Relaxed structures from a DFT study of these cases:
- Si vacancy in MoSi2 (I4/mmm)
- Mo vacancy in MoSi2 (I4/mmm)
- interstitial Si in MoSi2 (I4/mmm)
- interstitial Mo in MoSi2 (I4/mmm)
- Si on Mo's site in MoSi2 (I4/mmm)
- Mo on Si's site in MoSi2 (I4/mmm)

They can include metastable forms and reference structures, such as a clean host or a free molecule. Learned potentials proposed many of the starting structures, and made any amorphous part.

A periodic cell (Mo74Si151), relaxed in r2SCAN:
225
Lattice="-16.0086 0 0 0 16.0086 0 -8.0043 8.0043 -11.7282" pbc="T T T"
Si -9.652 22.365 -10.464
Si -19.193 9.62 -10.433
Si -16.009 9.609 -10.44
Si -12.824 9.617 -10.433
Si -22.302 9.715 -10.4
Si -9.685 9.651 -10.442
Si -22.397 12.825 -10.433
Si -19.189 12.828 -10.436
Si -16.007 12.814 -10.438
Si -12.822 12.82 -10.438
Si -9.619 12.816 -10.436
Si -22.408 16.008 -10.44
Si -19.203 16.01 -10.438
Si -16.007 16.01 -10.437
Si -12.813 16.008 -10.439
Si -9.611 16.007 -10.44
Si -22.4 19.193 -10.433
Si -19.197 19.195 -10.438
Si -16.009 19.205 -10.439
Si -12.82 19.197 -10.439
Si -9.623 19.195 -10.435
Si -22.366 22.333 -10.442
Si -19.201 22.398 -10.436
Si -16.01 22.406 -10.44
Si -12.822 22.395 -10.435
Si -20.794 8.001 -9.11
Si -17.607 8.003 -9.104
Si -14.412 8.003 -9.104
Si -11.226 7.999 -9.117
Si -7.999 8.01 -9.085
Si -20.78 11.237 -9.089
Si -17.602 11.212 -9.102
Si -14.414 11.211 -9.103
Si -11.223 11.219 -9.102
Si -8.008 11.223 -9.11
Si -20.805 14.416 -9.102
Si -17.604 14.413 -9.1
Si -14.411 14.411 -9.101
Si -11.211 14.412 -9.105
Si -8.005 14.41 -9.104
Si -20.806 17.603 -9.103
Si -17.606 17.607 -9.101
Si -14.41 17.607 -9.102
Si -11.212 17.603 -9.105
Si -8.006 17.605 -9.104
Si -20.798 20.795 -9.102
Si -17.606 20.806 -9.105
Si -14.414 20.805 -9.105
Si -11.215 20.802 -9.108
Si -8.01 20.791 -9.117
Mo -9.6 6.409 -7.853
Mo -19.213 6.403 -7.821
Mo -16.011 6.402 -7.819
Mo -12.809 6.401 -7.82
Mo -6.409 6.406 -7.849
Mo -19.21 9.607 -7.82
Mo -16.01 9.606 -7.819
Mo -12.808 9.607 -7.819
Mo -9.603 9.6 -7.849
Mo -6.401 9.608 -7.839
Mo -19.205 12.812 -7.813
Mo -16.008 12.811 -7.811
Mo -12.809 12.808 -7.816
Mo -9.606 12.804 -7.821
Mo -6.402 12.807 -7.82
Mo -19.207 16.009 -7.811
Mo -16.008 16.009 -7.804
Mo -12.81 16.007 -7.813
Mo -9.606 16.006 -7.819
Mo -6.403 16.007 -7.819
Mo -19.209 19.208 -7.816
Mo -16.01 19.207 -7.813
Mo -12.808 19.209 -7.818
Mo -9.608 19.209 -7.82
Mo -6.402 19.209 -7.819
Si -17.61 4.802 -6.53
Si -14.408 4.803 -6.531
Si -11.204 4.804 -6.536
Si -8.004 4.799 -6.538
Si -4.804 4.802 -6.531
Si -17.609 8.004 -6.53
Si -14.409 8.004 -6.531
Si -11.21 8.004 -6.538
Si -8.002 8.006 -6.534
Si -4.798 8.004 -6.534
Si -17.608 11.207 -6.528
Si -14.409 11.205 -6.529
Si -11.207 11.205 -6.531
Si -8.004 11.21 -6.534
Si -4.801 11.208 -6.525
Si -17.608 14.409 -6.519
Si -14.407 14.407 -6.522
Si -11.207 14.407 -6.53
Si -8.005 14.409 -6.53
Si -4.802 14.409 -6.528
Si -17.61 17.61 -6.522
Si -14.406 17.611 -6.526
Si -11.206 17.609 -6.531
Si -8.005 17.608 -6.531
Si -4.803 17.609 -6.529
Si -19.211 6.403 -5.198
Si -16.009 6.404 -5.198
Si -12.806 6.405 -5.2
Si -9.604 6.405 -5.209
Si -6.403 6.402 -5.206
Si -19.21 9.605 -5.197
Si -16.009 9.604 -5.197
Si -12.807 9.604 -5.199
Si -9.606 9.606 -5.206
Si -6.402 9.607 -5.202
Si -19.209 12.808 -5.193
Si -16.009 12.803 -5.19
Si -12.808 12.806 -5.197
Si -9.606 12.806 -5.198
Si -6.404 12.807 -5.197
Si -19.214 16.008 -5.19
Si -16.007 16.011 -5.195
Si -12.803 16.009 -5.195
Si -9.604 16.008 -5.198
Si -6.405 16.008 -5.197
Si -19.211 19.209 -5.197
Si -16.009 19.214 -5.195
Si -12.805 19.212 -5.203
Si -9.604 19.211 -5.2
Si -6.404 19.21 -5.199
Mo -17.61 4.8 -3.907
Mo -14.406 4.803 -3.909
Mo -11.201 4.808 -3.916
Mo -8.004 4.806 -3.917
Mo -4.805 4.804 -3.912
Mo -17.611 8.002 -3.909
Mo -14.407 8.003 -3.909
Mo -11.202 8.004 -3.917
Mo -8.004 8.005 -3.924
Mo -4.805 8.003 -3.916
Mo -17.612 11.204 -3.909
Mo -14.406 11.204 -3.909
Mo -11.205 11.204 -3.912
Mo -8.006 11.203 -3.916
Mo -4.804 11.205 -3.911
Mo -17.604 14.413 -3.875
Mo -14.413 14.41 -3.879
Mo -11.209 14.407 -3.907
Mo -8.006 14.406 -3.909
Mo -4.804 14.405 -3.909
Mo -17.607 17.604 -3.879
Mo -14.405 17.612 -3.889
Mo -11.206 17.611 -3.909
Mo -8.005 17.61 -3.909
Mo -4.804 17.611 -3.909
Si -16.012 3.219 -2.618
Si -12.776 3.233 -2.639
Si -9.597 3.208 -2.626
Si -6.41 3.207 -2.625
Si -3.218 3.215 -2.627
Si -16.009 6.406 -2.625
Si -12.801 6.411 -2.626
Si -9.6 6.409 -2.628
Si -6.406 6.407 -2.627
Si -3.207 6.407 -2.624
Si -16.01 9.601 -2.624
Si -12.802 9.599 -2.625
Si -9.602 9.602 -2.627
Si -6.406 9.603 -2.626
Si -3.208 9.599 -2.624
Si -16.014 12.787 -2.611
Si -12.794 12.79 -2.627
Si -9.601 12.802 -2.624
Si -6.41 12.801 -2.624
Si -3.211 12.798 -2.62
Si -16.003 16.014 -2.643
Si -12.789 16.005 -2.618
Si -9.603 16.008 -2.625
Si -6.408 16.007 -2.624
Si -3.222 16.003 -2.611
Si -11.188 1.616 -1.295
Si -8.004 1.605 -1.289
Si -4.82 1.613 -1.295
Si -1.68 1.647 -1.286
Si -14.298 1.71 -1.329
Si -14.393 4.82 -1.295
Si -11.185 4.823 -1.292
Si -8.003 4.81 -1.29
Si -4.817 4.815 -1.29
Si -1.615 4.812 -1.292
Si -14.404 8.004 -1.289
Si -11.199 8.006 -1.29
Si -8.003 8.006 -1.291
Si -4.808 8.004 -1.289
Si -1.606 8.003 -1.288
Si -14.396 11.189 -1.295
Si -11.193 11.191 -1.29
Si -8.005 11.2 -1.289
Si -4.816 11.193 -1.289
Si -1.618 11.191 -1.294
Si -14.361 14.328 -1.286
Si -11.197 14.394 -1.292
Si -8.006 14.402 -1.288
Si -4.818 14.39 -1.294
Si -1.648 14.36 -1.264
Mo -12.848 0.007 0
Mo -9.63 0.001 0
Mo -6.393 0 0
Si -15.81 0.199 0
Mo -16.001 3.16 0
Mo -12.788 3.22 0
Mo -9.604 3.206 0
Mo -6.407 3.205 0
Mo -3.215 3.213 0
Mo -12.803 6.405 0
Mo -9.601 6.408 0
Mo -6.406 6.406 0
Mo -3.204 6.402 0
Mo 0.001 6.379 0
Mo -12.804 9.602 0
Mo -9.603 9.603 0
Mo -6.407 9.602 0
Mo -3.205 9.599 0
Mo 0 9.615 0
Mo -12.796 12.794 0
Mo -9.606 12.805 0
Mo -6.41 12.804 0
Mo -3.22 12.788 0
Mo -0.002 12.799 0
Mo -3.21 16.006 0
